Relaxed point defects in ScCuS2 (P3m1)

Each is one defect in a periodic cell, named by the atoms that it adds and removes. Nearby atoms may have rearranged, and its site needn't be the most stable one. Unless it was free, the lattice is the bulk crystal's, which may come from another functional.

One S vacancy (Cu12S23Sc12, charge +2), loosely relaxed in r2SCAN+rVV10:
47
Lattice="7.4414 0 -5.9742 -3.7207 6.4444 -5.9742 3.7207 6.4444 5.9742" pbc="T T T"
Cu 5.567 4.602 -8.521
Cu 1.825 5.352 -8.238
S 3.695 4.341 -7.381
S 1.912 7.473 -7.39
Sc 7.45 0.04 -5.937
Sc 5.587 3.219 -5.856
Sc -0.048 6.423 -5.931
Sc 1.859 9.658 -5.867
Sc 3.546 6.329 -5.721
Sc 5.59 9.869 -5.731
S 7.502 2.14 -4.562
S -1.885 5.418 -4.554
S 5.592 5.418 -4.582
S -0.028 8.542 -4.563
S 3.773 8.562 -4.592
S 7.392 8.563 -4.576
S 3.716 2.169 -4.527
S 1.737 5.302 -4.48
S 5.584 11.938 -4.496
Cu 6.785 2.539 -2.551
Cu 0.672 8.965 -2.559
Cu 3.783 2.14 -2.286
Cu -0.036 2.213 -2.295
Cu 5.637 5.352 -2.321
Cu 9.296 5.404 -2.258
Cu 3.661 8.567 -2.333
Cu 7.43 8.658 -2.315
Cu 1.816 11.752 -2.294
Cu 1.875 5.361 -2.246
S 1.857 1.068 -1.533
S 3.759 4.302 -1.493
S 5.574 7.521 -1.505
S 9.279 7.551 -1.484
S 3.707 10.703 -1.477
S 7.493 4.294 -1.412
S 0.005 4.354 -1.413
S 1.835 7.482 -1.402
S -0.059 10.714 -1.417
Sc 1.898 3.197 0.035
Sc 3.792 6.429 0.082
Sc 7.419 6.503 0.083
Sc 5.546 9.611 0.086
Sc 1.859 9.672 0.119
Sc 0.186 6.344 0.256
S 5.615 5.359 1.443
S 3.71 8.564 1.44
S 1.981 5.297 1.485

One Cu vacancy (Cu11S24Sc12, charge -1), relaxed in r2SCAN+rVV10:
47
Lattice="7.4414 0 -5.9742 -3.7207 6.4444 -5.9742 3.7207 6.4444 5.9742" pbc="T T T"
Sc 3.731 6.484 -11.836
Cu 1.863 5.425 -8.277
Cu 5.547 5.431 -8.27
S 3.721 4.291 -7.45
S 1.884 7.526 -7.414
S 5.572 7.535 -7.417
Sc 1.881 3.22 -5.902
Sc 5.609 3.194 -5.866
Sc 0.028 6.465 -5.913
Sc 3.727 6.459 -5.915
Sc 7.413 6.458 -5.911
Sc 1.87 9.655 -5.917
Sc 5.568 9.663 -5.915
S 3.721 2.131 -4.549
S 7.441 2.149 -4.53
S -1.842 5.374 -4.546
S 1.869 5.363 -4.547
S 5.58 5.364 -4.546
S 0.005 8.595 -4.549
S 3.726 8.59 -4.53
S 7.443 8.595 -4.544
S 5.587 11.807 -4.549
Cu 3.785 2.147 -2.296
Cu -0.012 2.157 -2.319
Cu 5.591 5.327 -2.293
Cu 9.262 5.315 -2.296
Cu 1.831 5.397 -2.293
Cu -0.054 8.618 -2.302
Cu 3.713 8.603 -2.276
Cu 7.434 8.591 -2.29
Cu 1.86 11.834 -2.288
S 1.87 1.096 -1.48
S -0.017 4.297 -1.478
S 3.697 4.298 -1.475
S 1.845 7.537 -1.474
S 5.579 7.503 -1.476
S 9.309 7.499 -1.483
S 0.008 10.759 -1.466
S 3.73 10.75 -1.473
S 7.435 4.273 -1.442
Sc 1.825 3.211 0.109
Sc 3.71 6.427 0.072
Sc 7.444 6.41 0.063
Sc 1.851 9.685 0.077
S 1.851 5.375 1.426
S 5.576 5.363 1.43
S 3.724 8.588 1.408

One Sc vacancy (Cu12S24Sc11, charge -3), loosely relaxed in r2SCAN+rVV10:
47
Lattice="7.4414 0 -5.9742 -3.7207 6.4444 -5.9742 3.7207 6.4444 5.9742" pbc="T T T"
Cu 5.587 5.349 -8.263
Cu 1.837 5.365 -8.269
Cu 3.737 8.608 -8.275
S 3.711 4.291 -7.443
S 1.876 7.523 -7.443
S 5.588 7.5 -7.447
Sc 5.648 3.133 -5.87
Sc 1.857 3.217 -5.908
Sc -0.106 6.432 -5.878
Sc 3.724 6.438 -5.933
Sc 7.45 6.436 -5.91
Sc 1.863 9.675 -5.909
Sc 5.632 9.76 -5.885
S 1.876 5.369 -4.571
S 5.581 5.374 -4.57
S 3.724 8.576 -4.576
S 7.447 2.15 -4.532
S 3.718 2.16 -4.54
S -1.827 5.356 -4.518
S 0.031 8.578 -4.543
S 7.429 8.567 -4.545
S 5.579 11.797 -4.527
Cu -0.005 2.111 -2.263
Cu 3.702 2.132 -2.283
Cu 1.863 5.372 -2.318
Cu 5.569 5.401 -2.317
Cu 9.324 5.387 -2.267
Cu -0.025 8.645 -2.291
Cu 3.697 8.599 -2.324
Cu 7.477 8.58 -2.29
Cu 1.827 11.854 -2.277
S 1.891 1.096 -1.452
S 0.028 4.276 -1.464
S 3.735 4.3 -1.475
S 7.439 4.32 -1.471
S 1.852 7.511 -1.477
S 5.569 7.538 -1.476
S 9.28 7.525 -1.452
S 0.007 10.726 -1.455
S 3.695 10.736 -1.469
Sc 1.809 3.138 0.126
Sc 3.727 6.441 0.071
Sc 7.557 6.431 0.122
Sc 1.818 9.758 0.12
S 1.87 5.377 1.433
S 5.581 5.372 1.424
S 3.73 8.573 1.432

One interstitial S atom (Cu12S25Sc12, charge -2), loosely relaxed in r2SCAN+rVV10:
49
Lattice="7.4414 0 -5.9742 -3.7207 6.4444 -5.9742 3.7207 6.4444 5.9742" pbc="T T T"
Sc 3.863 6.51 -11.635
Cu 1.788 5.395 -8.311
Cu 5.581 5.316 -8.239
Cu 3.674 8.613 -8.245
S 3.629 4.33 -7.521
S 1.823 7.516 -7.43
S 5.582 7.515 -7.349
Sc 5.448 3.278 -6.029
Sc 7.434 6.386 -5.905
Sc 3.676 6.473 -5.903
Sc 5.637 9.693 -5.904
Sc -0.111 6.53 -5.66
S 3.643 2.173 -4.601
S 1.854 5.342 -4.563
S 5.525 5.391 -4.586
S 7.445 8.516 -4.581
S 3.785 8.63 -4.586
S 5.565 11.834 -4.569
S 7.005 2.387 -4.505
S -1.841 4.871 -4.494
S 0.447 8.853 -4.481
S -1.843 7.526 -4.308
Cu -0.018 2.158 -2.346
Cu 3.717 2.15 -2.345
Cu 1.862 5.312 -2.332
Cu 5.568 5.363 -2.349
Cu 9.341 5.412 -2.342
Cu 3.7 8.606 -2.346
Cu 7.456 8.597 -2.343
Cu 1.845 11.82 -2.338
Cu 0.041 8.64 -2.247
S 1.857 1.081 -1.542
S 0.019 4.264 -1.457
S 3.732 4.269 -1.492
S 7.512 4.356 -1.541
S 1.876 7.423 -1.535
S 5.58 7.522 -1.54
S 9.319 7.532 -1.483
S 3.686 10.743 -1.489
S 0.007 10.784 -1.447
Sc 5.689 3.311 -0.052
Sc 3.757 6.394 0.029
Sc 7.465 6.494 0.031
Sc 1.87 9.527 -0.047
Sc 5.527 9.662 0.026
Sc 1.862 3.076 0.313
S 1.888 5.376 1.404
S 5.651 5.425 1.379
S 3.737 8.507 1.372

One interstitial Sc atom (Cu12S24Sc13, charge +3), loosely relaxed in r2SCAN+rVV10:
49
Lattice="7.4414 0 -5.9742 -3.7207 6.4444 -5.9742 3.7207 6.4444 5.9742" pbc="T T T"
Sc 3.725 6.44 -9.117
Cu 5.854 5.193 -8.288
Cu 1.553 5.272 -8.288
Cu 3.674 8.915 -8.294
S 3.715 4.386 -7.475
S 1.943 7.479 -7.456
S 5.488 7.47 -7.471
Sc 5.586 3.227 -5.914
Sc -0.004 6.438 -5.905
Sc 5.576 9.663 -5.913
Sc 1.795 3.197 -5.844
Sc 7.491 6.389 -5.845
Sc 1.878 9.742 -5.842
Sc 3.732 6.433 -5.651
S 7.469 2.091 -4.573
S -1.915 5.368 -4.563
S 5.617 11.859 -4.568
S 3.745 2.2 -4.544
S 5.629 5.32 -4.521
S 1.804 5.352 -4.525
S 0.052 8.543 -4.535
S 3.736 8.64 -4.526
S 7.382 8.565 -4.544
Cu 0.035 2.116 -2.324
Cu 3.797 2.148 -2.301
Cu 1.929 5.359 -2.29
Cu 5.555 5.438 -2.29
Cu 9.313 5.425 -2.33
Cu -0.037 8.517 -2.293
Cu 3.673 8.546 -2.29
Cu 7.401 8.656 -2.297
Cu 1.81 11.794 -2.323
S 1.925 1.064 -1.538
S 3.771 4.28 -1.474
S 1.832 7.478 -1.461
S 5.569 7.562 -1.471
S 9.283 7.572 -1.532
S -0.038 10.685 -1.534
S 0.124 4.226 -1.418
S 7.445 4.432 -1.418
S 3.609 10.672 -1.414
Sc 1.981 3.205 0.075
Sc 3.729 6.435 0.082
Sc 7.391 6.543 0.077
Sc 1.795 9.573 0.078
S 1.895 5.332 1.426
S 5.6 5.412 1.435
S 3.676 8.571 1.429
Sc 3.723 6.44 5.707

S in place of one Cu atom (Cu11S25Sc12, charge +1), loosely relaxed in r2SCAN+rVV10:
48
Lattice="7.4414 0 -5.9742 -3.7207 6.4444 -5.9742 3.7207 6.4444 5.9742" pbc="T T T"
Cu 5.599 5.431 -8.215
S 1.07 7.087 -7.808
S 2.808 8.037 -7.602
S 3.727 4.364 -7.451
S 5.726 7.535 -7.423
Sc 5.647 9.685 -5.962
Sc 7.446 0.068 -5.893
Sc 1.898 3.246 -5.912
Sc 5.685 3.238 -5.933
Sc 3.864 6.5 -5.799
Sc 1.996 9.749 -5.826
Sc -0.083 6.391 -5.632
S 3.778 2.22 -4.628
S 7.493 2.185 -4.57
S 1.934 5.411 -4.556
S 0.092 8.623 -4.571
S 5.6 11.826 -4.639
S -1.962 5.327 -4.486
S 5.683 5.356 -4.538
S 3.815 8.642 -4.482
S 7.45 8.587 -4.539
Cu 3.382 2.334 -2.46
Cu 5.522 11.455 -2.472
Cu 0.003 2.207 -2.33
Cu 1.934 5.376 -2.3
Cu 5.658 5.365 -2.298
Cu 9.368 5.398 -2.315
Cu 0.07 8.613 -2.323
Cu 3.748 8.588 -2.255
Cu 7.454 8.664 -2.302
Cu 1.915 11.835 -2.287
S 1.804 1.083 -1.46
S 0.057 4.336 -1.516
S 3.796 4.31 -1.471
S 7.536 4.399 -1.464
S 1.909 7.509 -1.491
S 5.62 7.542 -1.502
S 9.329 7.564 -1.545
S 0.061 10.753 -1.5
S 3.686 10.694 -1.409
Sc 7.478 6.491 0.034
Sc 1.875 3.232 0.102
Sc 0.061 6.449 0.097
Sc 3.779 6.469 0.087
Sc 1.835 9.641 0.111
S 1.947 5.387 1.423
S 5.655 5.442 1.439
S 3.761 8.619 1.412

Cu in place of one Sc atom (Cu13S24Sc11, charge -2), loosely relaxed in r2SCAN+rVV10:
48
Lattice="7.4414 0 -5.9742 -3.7207 6.4444 -5.9742 3.7207 6.4444 5.9742" pbc="T T T"
Cu 3.74 6.431 -10.606
Cu 5.582 5.343 -8.258
Cu 1.83 5.361 -8.264
Cu 3.735 8.609 -8.263
S 3.705 4.287 -7.454
S 1.87 7.525 -7.456
S 5.592 7.498 -7.457
Sc 1.839 3.218 -5.915
Sc 5.613 3.153 -5.93
Sc 3.722 6.438 -5.924
Sc 7.45 6.418 -5.915
Sc -0.074 6.452 -5.932
Sc 1.873 9.685 -5.917
Sc 5.629 9.721 -5.936
S 3.726 2.16 -4.568
S 1.859 5.374 -4.587
S 5.58 5.357 -4.586
S 0.025 8.577 -4.567
S 3.734 8.59 -4.593
S 7.43 8.571 -4.571
S 7.45 2.199 -4.529
S -1.788 5.319 -4.525
S 5.528 11.783 -4.533
Cu -0.004 2.109 -2.296
Cu 3.69 2.131 -2.316
Cu 1.862 5.364 -2.339
Cu 5.584 5.397 -2.337
Cu 9.325 5.394 -2.307
Cu -0.016 8.636 -2.314
Cu 3.69 8.601 -2.343
Cu 7.477 8.576 -2.322
Cu 1.816 11.849 -2.298
S 1.886 1.091 -1.478
S 0.025 4.271 -1.493
S 3.742 4.301 -1.503
S 7.451 4.323 -1.49
S 1.854 7.501 -1.495
S 5.565 7.538 -1.503
S 9.283 7.527 -1.483
S -0.003 10.722 -1.482
S 3.688 10.735 -1.493
Sc 1.855 3.163 0.056
Sc 3.734 6.44 0.059
Sc 7.506 6.467 0.052
Sc 1.811 9.705 0.052
S 1.88 5.367 1.401
S 5.594 5.376 1.41
S 3.709 8.578 1.409

Sc in place of one Cu atom (Cu11S24Sc13, charge +2), loosely relaxed in r2SCAN+rVV10:
48
Lattice="7.4414 0 -5.9742 -3.7207 6.4444 -5.9742 3.7207 6.4444 5.9742" pbc="T T T"
Sc 3.721 8.577 -8.441
Cu 1.81 5.428 -8.266
Cu 5.544 5.381 -8.3
S 3.67 4.357 -7.458
S 1.847 7.539 -7.338
S 5.574 7.501 -7.334
Sc 5.516 3.267 -6.052
Sc 1.839 3.221 -5.882
Sc -0.075 6.411 -5.861
Sc 7.511 6.393 -5.86
Sc 3.719 6.377 -5.69
Sc 1.802 9.697 -5.697
Sc 5.641 9.698 -5.696
S 7.432 2.148 -4.828
S 3.765 2.199 -4.563
S -1.929 5.381 -4.562
S 5.651 5.307 -4.53
S 1.804 5.354 -4.509
S 7.481 8.545 -4.52
S -0.084 8.557 -4.528
S 3.722 8.592 -4.479
S 5.597 11.896 -4.529
Cu -0.014 2.147 -2.313
Cu 3.718 2.169 -2.329
Cu 9.306 5.339 -2.331
Cu 1.901 5.37 -2.269
Cu 5.638 5.386 -2.293
Cu -0.014 8.532 -2.29
Cu 7.406 8.651 -2.287
Cu 1.84 11.774 -2.27
Cu 3.721 8.593 -2.239
S 1.879 1.058 -1.538
S -0.004 4.324 -1.544
S 3.792 4.305 -1.485
S 1.859 7.509 -1.46
S 5.595 7.516 -1.461
S 9.264 7.5 -1.549
S -0.025 10.672 -1.479
S 3.721 10.744 -1.457
S 7.462 4.286 -1.368
Sc 1.926 3.249 -0.071
Sc -0.016 12.815 -0.075
Sc 3.74 6.458 0.087
Sc 7.448 6.523 0.116
Sc 1.873 9.649 0.092
S 1.892 5.309 1.41
S 3.724 8.587 1.428
S 5.6 5.418 1.465
